Relaxed structures from a DFT study of the aqueous cleavage of the Si-N bond of Si(NHSiH3)F2-NHSiH3 (a cluster model of silicon nitride) by F⁻; 3 further explicit waters

They can include metastable forms and fragments. Learned potentials proposed many of the starting structures.

The reactants' complex (3 F, 14 H, 2 N, 3 O and 3 Si atoms, charge -1, singlet), relaxed in B3LYP-D4 in a continuum of water:
25
pbc="F F F"
F 0.612 -2.44 -1.402
Si 1.068 -1.221 -0.439
F 2.469 -1.815 0.111
N 1.257 0.151 -1.403
Si 1.999 0.345 -2.965
N 0.044 -0.98 0.872
Si -0.091 -1.825 2.382
F -1.719 1.202 0.601
O -1.979 0.503 -1.923
O -2.754 0.839 2.967
O 0.42 2.586 0.056
H 1.057 1.038 -0.906
H 1.05 0.949 -3.933
H 3.19 1.227 -2.879
H 2.407 -0.995 -3.447
H -0.629 -0.197 0.756
H -1.487 -2.277 2.608
H 0.302 -0.967 3.529
H 0.804 -3.005 2.332
H -1.048 0.351 -2.152
H -1.936 0.775 -0.969
H -3.163 -0.038 2.944
H -2.379 0.968 2.055
H 0.917 2.716 0.877
H -0.412 2.111 0.328

The products' complex (3 F, 14 H, 2 N, 3 O and 3 Si atoms, charge -1, singlet), relaxed in B3LYP-D4 in a continuum of water:
25
pbc="F F F"
F -1.682 2.227 -1.118
Si -1.351 0.551 -1.215
F -1.052 -1.146 -1.366
N 0.186 0.861 -1.974
Si 1.164 -0.308 -2.801
N -0.91 -1.946 1.77
Si 0.806 -1.876 2.069
F -2.704 0.358 -2.144
O 1.864 1.642 0.423
O -1.574 0.416 0.433
O -0.338 2.133 2.112
H 0.341 1.83 -2.254
H 1.782 -1.287 -1.874
H 0.443 -1.067 -3.856
H 2.262 0.446 -3.465
H -1.506 -1.954 2.6
H 1.489 -1.761 0.761
H 1.069 -0.68 2.902
H 1.354 -3.065 2.78
H 1.35 1.336 -0.352
H -0.871 1.558 1.504
H 1.17 1.872 1.08
H -1.223 -2.694 1.148
H -1.372 -0.471 0.841
H -0.698 3.025 1.997

An intermediate (3 F, 14 H, 2 N, 3 O and 3 Si atoms, charge -1, singlet), relaxed in B3LYP-D4 in a continuum of water:
25
pbc="F F F"
F -3.243 0.446 -0.452
Si -1.608 0.212 -0.462
F -1.673 -0.006 1.273
N -0.587 1.592 -0.284
Si 0.16 2.507 -1.54
N -1.051 -1.438 -0.617
Si -1.122 -2.657 0.618
F -1.597 0.413 -2.174
O 1.819 -1.015 -0.91
O 2.572 0.629 1.155
O 0.459 0.519 2.98
H -0.314 1.841 0.664
H -0.807 3.227 -2.409
H 1.02 3.529 -0.884
H 1.031 1.693 -2.43
H -1.079 -1.8 -1.57
H -0.785 -3.95 -0.036
H -2.46 -2.808 1.248
H -0.131 -2.415 1.693
H 0.844 -1.136 -0.815
H 1.923 -0.524 -1.74
H 2.331 0.029 0.406
H 3.393 0.265 1.516
H -0.31 0.3 2.42
H 1.215 0.546 2.351

An intermediate (3 F, 14 H, 2 N, 3 O and 3 Si atoms, charge -1, singlet), relaxed in B3LYP-D4 in a continuum of water:
25
pbc="F F F"
F 0.322 -1.58 -0.317
Si -0.602 -0.382 0.587
F -1.451 0.81 1.482
N -1.836 -1.573 0.852
Si -1.843 -3.21 0.323
N -0.572 0.654 -0.837
Si -0.235 0.099 -2.447
F 3.544 2.052 -1.435
O 1.689 2.158 2.363
O 0.682 -0.252 1.692
O 1.463 2.595 -0.312
H -2.641 -1.273 1.397
H -1.822 -3.369 -1.155
H -3.108 -3.824 0.814
H -0.721 -4.025 0.864
H -1.251 1.415 -0.797
H 1.207 -0.19 -2.644
H -0.604 1.207 -3.37
H -1.009 -1.099 -2.862
H 1.283 1.263 2.216
H 1.582 2.551 0.673
H 2.674 2.264 -0.958
H 1.047 2.644 2.902
H 1.423 -0.837 1.477
H 0.779 1.901 -0.507

An intermediate (3 F, 14 H, 2 N, 3 O and 3 Si atoms, charge -1, singlet), relaxed in B3LYP-D4 in a continuum of water:
25
pbc="F F F"
F -0.104 1.872 2.052
Si -0.04 1.323 0.5
F 0.465 2.866 -0.03
N 1.399 0.591 -0.076
Si 2.698 1.376 -0.906
N -0.72 -0.386 1.192
Si -2.432 -0.438 1.743
F -0.569 -2.406 -0.612
O -1.637 -0.712 -2.298
O -1.478 1.423 -0.357
O 1.962 -2.516 -0.167
H 1.524 -0.419 0.024
H 3.376 2.415 -0.088
H 2.281 2.014 -2.182
H 3.697 0.324 -1.228
H 0.986 -2.518 -0.389
H -2.796 0.851 2.361
H -2.536 -1.523 2.745
H -3.279 -0.742 0.576
H 2.415 -2.504 -1.022
H -1.23 -1.402 -1.71
H -1.599 2.254 -0.841
H -1.668 0.076 -1.721
H -0.614 -1.15 0.471
H -0.103 -0.668 1.962

An intermediate (3 F, 14 H, 2 N, 3 O and 3 Si atoms, charge -1, singlet), relaxed in B3LYP-D4 in a continuum of water:
25
pbc="F F F"
F -0.264 -1.25 2.579
Si -0.099 -0.863 0.904
F -1.28 -2.026 0.523
N 0.223 -0.36 -0.812
Si 1.596 -0.851 -1.726
N 1.397 0.391 1.57
Si 1.007 2.136 1.613
F 1.146 -2.045 0.788
O -1.959 -1.259 -2.39
O -1.237 0.455 1.095
O -3.22 0.727 -0.769
H -0.074 0.595 -1.016
H 1.555 -2.295 -2.071
H 1.604 -0.083 -3.003
H 2.911 -0.593 -1.067
H 2.232 0.219 1
H 0.523 2.569 0.29
H 0.046 2.392 2.703
H 2.268 2.862 1.915
H 1.648 0.06 2.508
H -1.735 -0.92 -3.269
H -1.659 0.443 1.964
H -1.174 -1.024 -1.82
H -2.516 0.654 -0.076
H -2.937 0.066 -1.433

A reactant or product on its own (3 F, 4 H, 1 N and 2 Si atoms, singlet), relaxed in B3LYP-D4 in a continuum of water:
10
pbc="F F F"
F -2.493 -0.786 0.443
Si -0.96 -1.15 0.191
F -0.866 -1.523 -1.352
F -0.737 -2.488 1.025
N 0.131 0.044 0.59
Si 0.981 1.204 -0.412
H 0.312 0.137 1.595
H 0.671 2.58 0.04
H 0.517 0.998 -1.8
H 2.444 0.985 -0.32
